Relaxed structures from a DFT study of these cases:
- Ga on In's site with added H near the interface of amorphous HfO2 on amorphous In2O3
- Ga on In's site near the interface of amorphous HfO2 on amorphous In2O3

They can include metastable forms and reference structures, such as a clean host or a free molecule. Learned potentials proposed many of the starting structures, and made any amorphous part.

A periodic cell (GaHHf40In51O158, charge +2, net moment 1 μB), relaxed in r2SCAN:
251
Lattice="11 0 0 0 11 0 0 0 26.2338" pbc="T T T"
O 10.906 9.516 0.027
Hf 5.419 5.543 0.201
Hf 7.728 8.219 0.232
O 5.853 9.527 0.244
O 9.523 7.213 0.296
O 10.95 4.591 0.423
In 9.829 0.247 0.614
O 1.096 0.86 0.554
O 3.792 6.561 0.586
O 7.735 0.9 0.731
In 1.722 5.75 0.73
O 2.713 3.728 0.981
O 2.81 9.711 1.141
In 5.738 0.398 1.378
In 0.768 2.911 1.367
In 4.367 8.371 1.484
O 3.79 1.321 1.583
O 8.668 9.416 1.697
O 6.517 7.439 1.793
O 9.923 1.997 1.861
In 10.668 8.412 1.942
In 7.952 2.867 1.991
O 5.546 4.713 2.002
O 1.431 7.34 2.178
In 2.149 0.189 2.465
O 6.106 2.094 2.625
In 4.202 3.131 2.663
O 1.012 4.822 2.88
O 8.244 4.695 3.064
O 0.198 10.257 3.113
O 5.606 10.203 3.213
O 1.373 1.995 3.274
In 7.41 9.087 3.322
In 6.504 5.948 3.388
O 4.218 7.549 3.455
In 10.14 5.39 3.596
O 9.883 7.496 3.731
In 2.354 6.5 3.83
In 10.309 1.417 3.879
O 8.27 1.941 4.05
O 3.493 4.532 4.162
In 6.353 0.937 4.528
O 2.678 10.579 4.512
O 4.345 1.99 4.621
In 1.566 3.635 4.637
O 7.044 7.537 4.616
O 10.419 3.455 4.744
In 4.226 9.069 4.914
O 7.867 10.352 4.942
In 0.8 9.639 5.076
O 6.397 4.952 5.321
In 8.284 3.594 5.394
O 2.233 8.086 5.371
O 1.262 5.617 5.56
O 10.705 0.51 5.704
O 9.182 5.53 5.671
In 8.911 7.573 5.669
In 4.777 3.696 5.784
In 3.203 0.895 6.126
O 6.712 2.381 6.175
O 5.085 10.691 6.19
O 1.84 2.596 6.439
O 10.357 8.911 6.497
In 8.983 10.599 6.643
O 4.625 7.927 6.738
In 6.064 6.345 6.912
In 10.727 4.969 6.973
In 2.621 6.722 7.016
O 4.203 5.216 7.201
O 7.51 7.913 7.247
In 0.318 1.622 7.519
O 4.225 2.353 7.455
O 9.644 3.139 7.453
O 1.885 10.904 7.595
In 6.031 1.387 7.843
In 5.721 9.385 7.909
O 1.532 5.032 8.128
O 7.426 10.799 8.078
O 10.071 6.485 8.306
O 10.152 0.108 8.39
In 2.936 3.61 8.49
O 7.246 5.276 8.564
In 0.393 9.259 8.561
O 1.779 7.686 8.676
O 4.708 0.035 9.044
In 8.255 7.22 9.098
In 8.687 3.542 9.336
O 1.476 2.189 9.352
O 5.978 7.981 9.412
In 2.648 0.378 9.589
O 6.612 2.48 9.557
In 0.651 6.044 9.718
O 9.58 8.861 9.715
In 8.735 10.873 9.991
O 4.012 4.228 10.136
O 10.385 4.405 10.102
In 5.996 4.559 10.08
H 3.257 7.503 10.104
O 1.346 9.998 10.407
O 9.333 1.856 10.633
In 5.499 1.041 10.832
O 6.788 10.345 10.81
In 0.35 2.858 11.109
O 3.491 7.493 11.054
O 7.854 7.35 11.221
Ga 5.864 7.835 11.213
O 3.538 1.238 11.339
O 7.727 4.257 11.321
O 1.651 4.731 11.523
O 0.468 7.154 11.457
O 5.653 6.003 11.627
In 9.685 8.264 11.823
In 3.629 5.354 11.95
In 1.907 8.68 11.892
O 9.028 10.266 12.077
O 6.779 1.095 12.44
In 8.321 2.59 12.44
In 7.64 5.842 12.733
O 0.928 1.57 12.781
O 10.217 3.679 12.904
In 0.209 5.505 12.94
O 5.784 8.635 12.878
In 2.988 2.273 13.098
O 4.496 3.69 13.098
O 0.232 9.006 13.31
In 7.189 10.159 13.267
O 9.47 6.771 13.382
O 3.151 9.136 13.467
In 10.369 10.877 13.53
O 3.737 6.209 13.945
O 9.277 1.56 14.044
O 7.229 3.354 14.18
O 1.635 3.9 14.186
O 6.543 5.928 14.474
O 3.686 1.002 14.592
Hf 0.134 2.64 14.603
Hf 4.492 8.07 14.597
O 8.857 9.362 14.636
Hf 5.451 4.16 14.827
O 0.713 6.341 14.814
In 2.259 10.438 14.812
O 6.929 0.293 15.116
O 0.526 0.538 15.195
Hf 10.452 7.964 15.176
Hf 2.449 5.488 15.486
O 6.27 8.421 15.473
Hf 7.989 2.128 15.672
O 9.681 3.581 15.687
O 1.224 8.822 15.719
O 3.619 3.838 15.882
O 3.886 9.713 16.047
Hf 4.948 0.592 16.203
O 9.106 6.456 16.177
O 5.931 2.543 16.263
O 3.441 7.161 16.252
Hf 7.092 6.813 16.383
Hf 8.089 9.981 16.503
O 9.195 0.724 16.614
O 0.943 2.484 16.59
O 5.735 5.279 16.681
O 9.935 9.024 16.935
Hf 9.368 4.73 17.299
Hf 0.156 0.823 17.431
O 1.845 5.066 17.371
Hf 2.38 8.523 17.352
O 8.06 3.182 17.519
O 6.307 10.759 17.478
O 3.64 1.115 17.596
Hf 2.614 3.121 17.646
O 7.471 8.343 17.655
O 1.438 10.339 17.942
Hf 6.284 3.967 18.047
O 0.807 7.449 18.106
O 7.648 5.609 18.256
O 4.443 3.388 18.547
O 10.651 4.476 18.747
O 8.567 10.225 18.82
O 1.519 1.668 18.944
O 10.088 1.572 19.024
Hf 10.18 8.61 18.958
Hf 6.592 9.653 19.121
O 3.224 9.016 19.193
Hf 1.281 5.816 19.348
Hf 2.947 0.127 19.398
O 5.829 7.857 19.512
O 2.161 3.878 19.618
O 3.216 6.238 19.621
O 9.059 7.262 19.854
O 4.987 10.738 19.886
Hf 0.251 2.943 20.125
O 6.14 4.486 20.093
Hf 7.153 6.419 20.239
O 10.579 9.985 20.348
Hf 8.964 0.569 20.411
Hf 4.114 3.66 20.517
O 7.231 1.797 20.564
O 0.49 7.509 20.59
Hf 4.049 7.648 20.595
O 3.677 1.693 20.785
O 7.213 10.241 21.041
O 0.326 4.95 21.148
O 2.003 10.711 21.225
O 9.604 2.489 21.321
O 8.465 5.145 21.276
Hf 5.652 0.772 21.521
O 5.495 6.619 21.614
Hf 7.49 3.481 21.813
Hf 9.909 6.56 21.843
Hf 0.897 9.112 21.818
O 1.112 2.476 21.971
O 3.221 4.714 21.961
O 7.833 7.589 21.984
O 5.404 2.853 22.126
O 2.782 8.012 22.12
O 9.308 0.142 22.369
O 10.029 8.541 22.665
O 4.289 10.915 22.717
Hf 2.513 1.071 22.809
Hf 8.055 9.567 22.886
Hf 1.333 4.462 23.001
O 6.521 4.755 23.227
O 0.592 6.453 23.218
Hf 10.258 1.777 23.265
Hf 6.608 6.764 23.445
O 6.801 0.303 23.498
O 8.242 2.754 23.485
Hf 4.472 4.395 23.579
O 6.197 8.8 23.659
O 0.835 0.558 23.76
O 3.022 2.822 23.799
O 9.118 6.304 23.9
O 1.181 9.003 23.891
O 10.774 3.655 23.987
Hf 2.662 7.295 24.107
O 4.677 6.382 24.164
O 2.538 5.231 24.445
Hf 5.06 10.301 24.532
Hf 10.474 7.879 24.723
O 3.158 0.436 24.848
O 8.605 9.055 24.815
O 9.389 1.113 25.002
O 3.555 8.919 24.951
Hf 7.455 1.766 25.079
In 9.405 4.728 25.288
O 4.968 3.867 25.486
O 6.91 6.581 25.538
O 5.502 1.143 25.556
O 1.262 7.309 25.637
Hf 1.817 10.114 25.586
In 3.541 2.254 25.862
O 7.879 3.563 26.145

A periodic cell (GaHHf40In51O158, charge +1), relaxed in r2SCAN:
251
Lattice="11 0 0 0 11 0 0 0 26.2338" pbc="T T T"
O 10.896 9.509 0.027
Hf 7.72 8.172 0.22
Hf 5.532 5.533 0.301
O 9.524 7.178 0.277
O 5.851 9.5 0.257
O 10.98 4.582 0.419
O 3.852 6.505 0.549
In 9.845 0.253 0.624
O 1.083 0.849 0.57
In 1.782 5.718 0.631
O 7.746 0.886 0.739
O 2.722 3.703 0.997
O 2.805 9.693 1.136
In 5.742 0.373 1.389
In 0.771 2.917 1.408
In 4.346 8.329 1.455
O 3.791 1.295 1.595
O 6.479 7.246 1.663
O 8.667 9.357 1.686
O 9.918 1.996 1.891
In 10.709 8.357 1.917
In 7.944 2.873 2.03
O 5.568 4.647 2.076
O 1.489 7.282 2.118
In 2.141 0.168 2.468
O 6.109 2.05 2.641
In 4.198 3.095 2.692
O 1.017 4.778 2.898
O 8.247 4.711 3.074
O 0.203 10.212 3.089
O 5.628 10.181 3.22
O 1.376 1.968 3.293
In 7.477 9.172 3.344
In 6.488 5.95 3.439
O 4.251 7.517 3.432
In 10.154 5.356 3.619
In 2.361 6.46 3.808
O 10.005 7.474 3.756
In 10.3 1.421 3.913
O 8.261 1.969 4.081
O 3.501 4.522 4.179
O 7.136 7.574 4.531
O 2.683 10.555 4.511
In 6.342 0.945 4.561
O 4.342 1.995 4.642
In 1.578 3.611 4.661
O 10.43 3.433 4.767
In 4.239 9.048 4.895
O 7.888 10.408 4.963
In 0.796 9.595 5.054
O 2.241 8.051 5.33
O 6.4 5.004 5.393
In 8.289 3.591 5.459
O 1.272 5.591 5.573
O 10.718 0.472 5.704
O 9.214 5.504 5.686
In 8.945 7.537 5.66
In 4.789 3.707 5.811
In 3.203 0.87 6.137
O 6.69 2.396 6.2
O 5.097 10.682 6.177
O 1.832 2.557 6.446
O 10.37 8.889 6.498
O 4.627 7.912 6.696
In 8.998 10.566 6.675
In 10.749 4.919 7.002
In 2.613 6.704 7.006
In 6.029 6.331 7.088
O 4.185 5.194 7.244
O 7.555 7.879 7.221
O 9.626 3.096 7.434
In 0.324 1.586 7.539
O 4.214 2.336 7.465
O 1.89 10.88 7.61
In 6.018 1.378 7.863
In 5.727 9.342 7.926
O 1.549 5.002 8.143
O 7.416 10.778 8.091
O 10.13 6.47 8.296
O 10.138 0.091 8.412
In 2.955 3.591 8.536
O 7.28 5.199 8.586
In 0.401 9.244 8.577
O 1.782 7.666 8.663
O 4.717 10.979 9.011
In 8.316 7.155 9.061
In 8.655 3.462 9.335
O 5.91 7.745 9.257
O 1.489 2.163 9.368
In 2.666 0.354 9.602
O 6.624 2.433 9.578
In 0.675 6.003 9.749
O 9.586 8.838 9.701
O 10.378 4.344 10.03
In 8.66 10.799 10.007
In 6.007 4.564 10.148
H 3.103 7.501 10.061
O 4.024 4.221 10.173
O 1.347 9.986 10.412
O 9.293 1.811 10.647
In 5.6 0.807 10.837
O 6.71 9.979 10.823
O 3.358 7.472 11.007
In 0.329 2.843 11.108
Ga 6.049 8.034 11.094
O 7.894 7.328 11.158
O 3.628 1.163 11.309
O 7.723 4.293 11.363
O 1.631 4.75 11.501
O 0.419 7.142 11.466
O 5.653 6.121 11.589
In 9.667 8.268 11.827
In 3.627 5.441 11.917
In 1.879 8.671 11.915
O 9.021 10.278 12.075
In 8.27 2.605 12.45
O 6.712 1.198 12.496
O 1.018 1.63 12.775
In 7.541 5.908 12.753
O 10.21 3.669 12.884
O 5.831 8.579 12.915
In 3.073 2.26 13.007
In 0.18 5.505 12.953
O 4.481 3.763 13.113
In 7.127 10.239 13.18
O 0.208 9.005 13.316
O 9.412 6.779 13.394
O 3.174 9.152 13.454
In 10.272 10.835 13.626
O 3.638 6.273 13.906
O 9.271 1.588 14.04
O 7.262 3.475 14.244
O 1.596 3.985 14.199
O 6.388 6.037 14.488
Hf 4.542 8.058 14.55
O 3.696 1.035 14.58
Hf 0.165 2.651 14.57
O 8.841 9.386 14.629
O 0.666 6.368 14.833
In 2.268 10.462 14.772
Hf 5.435 4.182 14.851
O 6.921 0.315 15.122
O 0.527 0.549 15.174
Hf 10.431 7.973 15.178
Hf 2.423 5.52 15.469
O 6.277 8.474 15.544
Hf 7.989 2.149 15.665
O 9.716 3.58 15.696
O 1.212 8.853 15.7
O 3.607 3.876 15.89
O 3.874 9.741 16.037
Hf 4.945 0.599 16.191
O 9.063 6.463 16.169
O 3.454 7.176 16.248
O 5.926 2.553 16.274
Hf 7.064 6.839 16.417
Hf 8.058 9.987 16.489
O 9.191 0.726 16.601
O 0.973 2.481 16.57
O 5.74 5.276 16.711
O 9.921 9.039 16.926
Hf 9.37 4.737 17.282
Hf 2.385 8.552 17.307
Hf 0.15 0.846 17.419
O 1.827 5.084 17.369
O 8.07 3.19 17.515
O 6.295 10.767 17.488
O 3.644 1.133 17.6
Hf 2.614 3.15 17.641
O 7.508 8.353 17.69
O 1.421 10.366 17.938
Hf 6.291 3.96 18.06
O 0.803 7.474 18.085
O 7.649 5.611 18.272
O 4.439 3.405 18.558
O 10.643 4.49 18.744
O 8.564 10.257 18.826
O 1.516 1.695 18.944
Hf 10.171 8.63 18.943
O 10.085 1.594 19.024
Hf 6.597 9.675 19.127
O 3.217 9.044 19.161
Hf 1.272 5.84 19.328
Hf 2.941 0.153 19.383
O 5.826 7.874 19.476
O 2.157 3.904 19.623
O 3.207 6.255 19.612
O 9.066 7.277 19.861
O 4.979 10.742 19.904
Hf 0.249 2.966 20.124
O 6.142 4.489 20.105
Hf 7.157 6.432 20.221
O 10.575 10.003 20.341
Hf 8.968 0.588 20.415
Hf 4.109 3.684 20.527
O 7.228 1.816 20.572
O 0.49 7.528 20.569
Hf 4.04 7.684 20.551
O 3.68 1.715 20.784
O 0.315 4.965 21.149
O 7.213 10.263 21.052
O 1.997 10.743 21.223
O 9.605 2.505 21.329
O 8.46 5.162 21.276
Hf 5.647 0.792 21.525
O 5.487 6.642 21.555
Hf 7.479 3.504 21.822
Hf 9.917 6.57 21.832
Hf 0.896 9.132 21.798
O 1.116 2.501 21.974
O 3.217 4.73 21.983
O 7.826 7.605 21.987
O 5.398 2.864 22.141
O 2.789 8.067 22.083
O 9.312 0.158 22.378
O 10.03 8.553 22.654
O 4.288 10.947 22.734
Hf 2.507 1.092 22.816
Hf 8.058 9.581 22.89
Hf 1.335 4.479 23.001
O 6.499 4.784 23.21
O 0.662 6.496 23.174
Hf 10.255 1.803 23.272
Hf 6.53 6.803 23.395
O 6.808 0.323 23.522
O 8.232 2.778 23.501
Hf 4.467 4.41 23.612
O 6.179 8.836 23.64
O 0.833 0.595 23.775
O 3.028 2.833 23.817
O 9.218 6.3 23.89
O 1.176 9.04 23.87
O 10.773 3.68 23.986
O 4.609 6.433 24.042
Hf 2.649 7.313 24.056
O 2.512 5.239 24.49
Hf 5.052 10.317 24.539
Hf 10.48 7.889 24.703
O 8.596 9.037 24.811
O 3.155 0.446 24.867
O 3.547 8.928 24.936
O 9.394 1.137 25.016
Hf 7.461 1.777 25.096
In 9.413 4.754 25.315
O 6.918 6.568 25.445
O 4.988 3.902 25.514
O 5.506 1.149 25.58
O 1.27 7.342 25.618
Hf 1.813 10.113 25.585
In 3.562 2.262 25.878
O 7.872 3.59 26.177

A periodic cell (GaHHf40In51O158, charge +3), relaxed in r2SCAN:
251
Lattice="11 0 0 0 11 0 0 0 26.2338" pbc="T T T"
O 10.905 9.527 0.021
Hf 5.412 5.494 0.187
O 9.535 7.227 0.316
Hf 7.747 8.229 0.279
O 5.852 9.512 0.265
O 10.957 4.595 0.41
O 1.117 0.875 0.537
In 9.822 0.251 0.626
O 3.803 6.535 0.598
O 7.737 0.913 0.738
In 1.718 5.757 0.743
O 2.74 3.733 0.975
O 2.811 9.729 1.13
In 0.786 2.917 1.333
In 5.768 0.39 1.409
In 4.358 8.37 1.428
O 3.828 1.328 1.597
O 8.694 9.466 1.721
O 9.94 2.012 1.851
O 6.633 7.501 1.904
In 7.974 2.88 1.999
O 5.602 4.727 2.001
In 10.679 8.445 1.952
O 1.435 7.376 2.169
In 2.172 0.214 2.451
O 6.145 2.099 2.647
In 4.253 3.143 2.665
O 1.039 4.864 2.854
O 8.297 4.703 3.061
O 0.224 10.294 3.101
O 1.401 2.028 3.243
O 5.68 10.227 3.269
In 6.576 5.949 3.402
O 4.246 7.579 3.397
In 7.461 9.058 3.378
In 10.171 5.436 3.603
O 9.851 7.543 3.736
In 2.403 6.531 3.789
In 10.357 1.458 3.867
O 8.318 1.942 4.075
O 3.55 4.556 4.144
O 2.722 10.627 4.494
In 6.409 0.947 4.57
O 4.409 2.015 4.636
In 1.625 3.667 4.59
O 10.471 3.503 4.745
O 7.068 7.514 4.731
In 4.26 9.11 4.841
In 0.842 9.682 5.049
O 7.882 10.312 5.047
O 6.461 4.913 5.317
O 2.263 8.126 5.318
In 8.337 3.597 5.426
O 1.321 5.651 5.515
O 10.77 0.558 5.688
O 9.211 5.572 5.688
In 8.96 7.621 5.73
In 4.821 3.702 5.8
In 3.278 0.924 6.119
O 6.794 2.34 6.233
O 5.136 10.716 6.178
O 1.939 2.639 6.387
O 10.398 8.976 6.489
O 4.687 7.944 6.615
In 9.048 10.681 6.673
In 10.816 4.99 6.919
In 6.133 6.378 6.853
In 2.682 6.74 6.941
O 4.269 5.243 7.179
O 9.729 3.188 7.426
O 7.507 8.009 7.389
In 0.412 1.712 7.466
O 4.284 2.357 7.506
O 1.971 10.949 7.58
In 5.817 9.429 7.765
In 6.117 1.488 7.995
O 1.612 5.047 8.089
O 10.25 6.574 8.196
O 10.273 0.198 8.339
O 7.505 10.835 8.266
In 3.043 3.675 8.518
O 7.283 5.415 8.545
In 0.507 9.286 8.494
O 1.893 7.732 8.597
O 4.817 0.022 9.08
In 8.486 7.173 9.07
H 4.311 7.801 9.096
O 1.533 2.269 9.332
In 8.757 3.608 9.301
O 5.263 7.938 9.251
O 6.839 2.687 9.49
In 2.669 0.45 9.556
O 9.7 8.946 9.637
In 0.804 6.1 9.676
In 8.955 10.989 9.952
O 10.419 4.528 10.08
In 6.078 4.629 10.101
O 4.086 4.353 10.151
O 1.393 10.037 10.367
O 9.443 1.938 10.638
In 5.389 0.507 11.042
In 0.377 2.939 11.089
O 7.936 7.418 11.058
Ga 5.299 7.909 11.146
O 3.482 7.449 11.308
O 3.507 1.199 11.36
O 7.77 4.401 11.367
O 0.48 7.171 11.415
O 1.67 4.737 11.537
O 5.896 9.556 11.643
O 5.687 6.16 11.661
In 9.722 8.308 11.74
In 1.939 8.696 11.841
In 3.634 5.403 11.987
O 8.988 10.286 11.957
O 6.925 1.07 12.177
In 8.274 2.674 12.404
In 7.607 6.061 12.674
O 0.915 1.593 12.762
O 10.218 3.713 12.902
In 0.171 5.55 12.889
In 2.975 2.289 13.097
O 4.462 3.723 13.102
O 0.258 9.083 13.244
In 7.235 10.256 13.24
O 9.468 6.886 13.372
In 10.382 10.94 13.423
O 3.157 9.125 13.514
O 6.125 8.476 13.898
O 9.239 1.568 13.991
O 3.808 6.14 14.11
O 7.136 3.271 14.17
O 1.627 3.885 14.204
O 6.684 5.862 14.527
O 3.687 0.98 14.575
Hf 0.104 2.649 14.584
O 8.879 9.431 14.61
O 0.735 6.38 14.745
Hf 5.427 4.186 14.826
Hf 4.244 8.048 14.777
In 2.223 10.468 14.823
O 6.909 0.296 15.103
Hf 10.441 7.986 15.135
O 0.492 0.556 15.174
O 6.305 8.41 15.381
Hf 2.387 5.423 15.521
Hf 7.957 2.133 15.647
O 9.643 3.561 15.671
O 1.201 8.844 15.72
O 3.594 3.809 15.918
O 3.839 9.695 16.123
Hf 4.926 0.63 16.221
O 9.168 6.401 16.195
O 5.897 2.54 16.284
Hf 7.173 6.69 16.396
O 3.323 7.126 16.379
Hf 8.108 10.015 16.494
O 9.191 0.737 16.61
O 0.912 2.497 16.595
O 5.707 5.274 16.697
O 9.864 8.947 16.929
Hf 9.387 4.671 17.319
Hf 0.126 0.847 17.434
O 1.768 5.03 17.391
Hf 2.291 8.54 17.428
O 8.037 3.16 17.516
O 7.253 8.361 17.488
O 6.305 10.809 17.467
O 3.58 1.096 17.594
Hf 2.589 3.102 17.672
O 1.335 10.321 18
Hf 6.263 3.947 18.051
O 0.763 7.424 18.133
O 7.658 5.59 18.23
O 4.43 3.351 18.562
O 10.629 4.444 18.798
O 8.535 10.166 18.79
O 10.059 1.557 19.031
O 1.495 1.665 18.958
Hf 10.167 8.607 18.975
Hf 6.545 9.656 19.097
O 3.19 9.027 19.229
Hf 2.918 0.131 19.432
Hf 1.26 5.794 19.382
O 5.82 7.855 19.523
O 2.153 3.869 19.639
O 3.189 6.247 19.623
O 8.989 7.296 19.82
O 4.972 10.748 19.875
O 6.126 4.487 20.09
Hf 0.233 2.923 20.154
Hf 7.127 6.416 20.271
Hf 8.942 0.541 20.416
O 10.534 9.98 20.378
Hf 4.106 3.643 20.529
O 7.215 1.786 20.564
O 0.442 7.496 20.609
Hf 4.037 7.636 20.614
O 3.652 1.679 20.806
O 7.2 10.221 21.024
O 0.321 4.936 21.173
O 1.97 10.706 21.238
O 9.585 2.464 21.33
O 8.467 5.132 21.262
Hf 5.647 0.758 21.532
O 5.482 6.622 21.636
Hf 7.489 3.468 21.813
Hf 0.873 9.104 21.836
Hf 9.887 6.549 21.87
O 1.097 2.462 21.99
O 3.213 4.708 21.962
O 7.827 7.562 22
O 5.397 2.843 22.127
O 2.754 7.992 22.125
O 9.28 0.135 22.378
O 10.011 8.532 22.686
O 4.275 10.888 22.712
Hf 2.506 1.062 22.823
Hf 8.038 9.556 22.896
Hf 1.323 4.446 23.019
O 6.519 4.754 23.218
O 0.548 6.431 23.248
Hf 10.244 1.757 23.276
O 6.781 0.297 23.485
O 8.23 2.748 23.49
Hf 6.618 6.754 23.49
Hf 4.465 4.388 23.573
O 6.185 8.79 23.656
O 0.827 0.54 23.774
O 3.009 2.818 23.804
O 9.073 6.297 23.921
O 1.177 8.991 23.895
O 10.762 3.636 23.995
Hf 2.66 7.291 24.118
O 4.684 6.362 24.189
O 2.538 5.229 24.443
Hf 5.056 10.294 24.533
Hf 10.466 7.877 24.741
O 3.164 0.429 24.84
O 8.588 9.047 24.825
O 9.374 1.106 25.01
O 3.557 8.906 24.965
Hf 7.442 1.769 25.09
In 9.402 4.712 25.289
O 4.986 3.822 25.464
O 5.506 1.113 25.57
O 6.887 6.598 25.596
O 1.266 7.31 25.642
Hf 1.807 10.12 25.583
In 3.546 2.236 25.87
O 7.869 3.567 26.149

A periodic cell (GaHHf40In51O158, charge +3), relaxed in r2SCAN:
251
Lattice="11 0 0 0 11 0 0 0 26.2338" pbc="T T T"
O 10.886 9.53 0.011
Hf 7.722 8.176 0.228
Hf 5.519 5.549 0.263
O 9.527 7.213 0.305
O 5.84 9.524 0.267
O 10.938 4.594 0.405
O 3.823 6.498 0.53
O 1.061 0.877 0.569
In 1.756 5.707 0.621
In 9.825 0.265 0.658
O 7.727 0.911 0.757
O 2.696 3.712 0.993
O 2.773 9.727 1.136
In 5.724 0.398 1.395
In 0.737 2.928 1.378
In 4.301 8.342 1.369
O 3.781 1.324 1.598
O 6.445 7.259 1.614
O 8.661 9.41 1.674
O 9.891 2.03 1.915
In 10.721 8.395 1.892
In 7.916 2.91 2.011
O 5.57 4.673 2.048
O 1.487 7.298 2.088
In 2.121 0.213 2.459
O 6.1 2.081 2.648
In 4.204 3.136 2.667
O 0.959 4.8 2.872
O 0.195 10.248 3.071
O 8.187 4.736 3.152
O 1.339 2.01 3.294
In 7.492 9.284 3.339
O 5.626 10.255 3.27
In 6.345 6.07 3.413
O 4.289 7.533 3.384
In 10.12 5.441 3.571
O 9.983 7.544 3.725
In 2.38 6.507 3.757
In 10.285 1.517 3.949
O 8.246 2.025 4.092
O 3.502 4.578 4.135
O 7.093 7.67 4.488
O 2.691 10.629 4.511
In 6.342 1.02 4.592
O 4.356 2.064 4.649
In 1.585 3.669 4.604
In 4.251 9.114 4.822
O 10.412 3.533 4.876
In 0.788 9.648 5.018
O 7.875 10.462 5.024
O 2.256 8.12 5.245
In 8.163 3.77 5.293
O 6.333 5.107 5.37
O 1.298 5.667 5.513
In 8.889 7.653 5.603
O 10.736 0.55 5.721
O 9.171 5.626 5.67
In 4.761 3.765 5.816
In 3.226 0.946 6.127
O 6.711 2.496 6.238
O 5.121 10.766 6.189
O 1.888 2.662 6.409
O 10.349 8.954 6.474
O 4.617 7.986 6.649
In 9.013 10.656 6.703
In 10.764 4.948 6.834
In 2.627 6.783 6.918
In 6.008 6.406 7.09
O 4.149 5.268 7.209
O 7.525 8.011 7.193
In 0.368 1.75 7.52
O 4.229 2.389 7.506
O 1.945 10.987 7.617
O 9.803 3.246 7.672
In 5.73 9.468 7.813
In 6.082 1.527 7.964
O 1.493 5.071 8.106
O 7.488 10.887 8.265
O 10.228 0.223 8.376
O 1.608 7.753 8.436
In 2.968 3.718 8.52
O 9.818 6.114 8.476
In 0.481 9.453 8.494
O 7.181 5.337 8.63
O 4.798 0.025 9.114
In 8.194 7.381 9.097
O 5.935 7.924 9.201
O 1.53 2.259 9.361
In 9.009 4.138 9.423
In 2.713 0.462 9.593
In 0.638 6.245 9.569
O 9.693 8.911 9.608
O 6.442 2.453 9.767
In 8.906 0.093 9.993
O 4.022 4.442 10.115
In 6.036 4.498 10.178
O 1.419 10.047 10.383
O 9.453 2.061 10.603
O 10.657 4.67 10.588
Ga 5.296 7.822 10.89
In 5.444 0.952 10.955
O 3.494 7.426 11.128
In 0.445 2.799 11.164
O 7.943 7.534 11.175
O 7.841 4.41 11.329
O 3.499 1.266 11.405
O 0.634 7.106 11.445
O 5.707 6.144 11.632
In 9.826 8.274 11.714
O 5.516 9.583 11.702
In 2.013 8.684 11.818
O 9.058 10.251 11.934
O 1.909 4.268 11.954
In 3.66 5.429 11.981
O 7.077 0.961 12.102
H 4.756 9.614 12.328
In 8.352 2.664 12.422
In 7.612 6.108 12.674
O 0.914 1.477 12.843
In 0.188 5.426 12.805
O 10.24 3.607 13.028
In 2.934 2.464 13.099
O 4.588 3.747 13.093
O 0.323 9.047 13.224
In 7.309 10.236 13.242
O 9.536 6.838 13.34
O 3.302 9.177 13.429
In 10.418 10.888 13.456
O 6.178 8.458 13.851
O 9.225 1.473 14.027
O 3.745 6.201 14.054
O 7.184 3.214 14.165
O 1.628 3.776 14.435
O 6.697 5.838 14.512
O 3.696 1.043 14.559
O 8.921 9.387 14.589
Hf 0.104 2.562 14.667
O 0.764 6.32 14.691
Hf 5.49 4.135 14.836
Hf 4.285 8.036 14.784
In 2.269 10.493 14.754
O 6.916 0.246 15.091
Hf 10.506 7.92 15.099
O 0.508 0.482 15.25
O 6.35 8.386 15.335
Hf 2.409 5.407 15.522
Hf 7.975 2.081 15.673
O 9.632 3.487 15.718
O 1.284 8.805 15.654
O 3.666 3.825 15.942
O 3.865 9.695 16.071
Hf 4.932 0.62 16.199
O 9.199 6.346 16.183
O 5.927 2.507 16.284
Hf 7.215 6.661 16.386
O 3.399 7.112 16.39
Hf 8.139 9.968 16.48
O 9.201 0.692 16.635
O 0.895 2.45 16.684
O 5.763 5.251 16.697
O 9.904 8.903 16.902
Hf 9.399 4.628 17.338
O 1.789 5.006 17.388
Hf 2.319 8.526 17.401
Hf 0.133 0.792 17.478
O 7.27 8.335 17.466
O 6.322 10.791 17.45
O 3.584 1.067 17.584
O 8.042 3.12 17.558
Hf 2.611 3.079 17.675
O 1.332 10.263 18.032
Hf 6.278 3.922 18.065
O 0.804 7.398 18.097
O 7.687 5.572 18.234
O 4.452 3.309 18.581
O 10.652 4.427 18.806
O 8.563 10.135 18.785
O 1.519 1.625 19
Hf 10.212 8.595 18.959
O 10.068 1.551 19.052
Hf 6.566 9.661 19.088
O 3.242 9.02 19.192
Hf 2.943 0.119 19.442
Hf 1.282 5.776 19.365
O 5.852 7.86 19.503
O 2.172 3.851 19.637
O 3.212 6.223 19.613
O 9.033 7.279 19.807
O 4.997 10.752 19.882
O 6.148 4.474 20.089
Hf 0.254 2.906 20.163
Hf 7.161 6.409 20.236
Hf 8.959 0.532 20.43
O 10.552 9.974 20.373
Hf 4.125 3.645 20.545
O 7.236 1.788 20.583
O 0.476 7.494 20.569
Hf 4.054 7.634 20.577
O 3.674 1.676 20.819
O 7.223 10.23 21.02
O 0.336 4.927 21.17
O 1.99 10.703 21.249
O 9.605 2.456 21.35
O 8.481 5.131 21.26
Hf 5.661 0.766 21.539
O 5.494 6.6 21.569
Hf 7.501 3.473 21.826
Hf 9.92 6.54 21.848
Hf 0.894 9.093 21.816
O 1.118 2.458 22.001
O 3.228 4.708 21.984
O 7.836 7.567 21.979
O 5.412 2.841 22.139
O 2.789 8.021 22.094
O 9.301 0.13 22.394
O 10.027 8.524 22.66
O 4.286 10.908 22.728
Hf 2.518 1.068 22.834
Hf 8.05 9.552 22.885
Hf 1.347 4.45 23.017
O 6.514 4.762 23.208
O 0.649 6.47 23.183
Hf 10.259 1.764 23.295
Hf 6.557 6.779 23.41
O 6.799 0.309 23.502
O 8.248 2.777 23.519
Hf 4.48 4.396 23.612
O 6.174 8.814 23.63
O 0.843 0.562 23.812
O 3.027 2.825 23.816
O 9.203 6.28 23.888
O 1.18 9.017 23.873
O 10.785 3.643 23.994
O 4.637 6.407 24.083
Hf 2.655 7.298 24.08
O 2.52 5.229 24.491
Hf 5.053 10.305 24.54
Hf 10.472 7.875 24.711
O 8.582 9.017 24.799
O 3.167 0.443 24.866
O 9.382 1.115 25.032
O 3.543 8.917 24.968
Hf 7.451 1.767 25.1
In 9.394 4.705 25.27
O 6.949 6.557 25.444
O 4.986 3.887 25.514
O 5.502 1.143 25.571
O 1.255 7.327 25.618
Hf 1.789 10.136 25.567
In 3.553 2.268 25.876
O 7.853 3.587 26.172
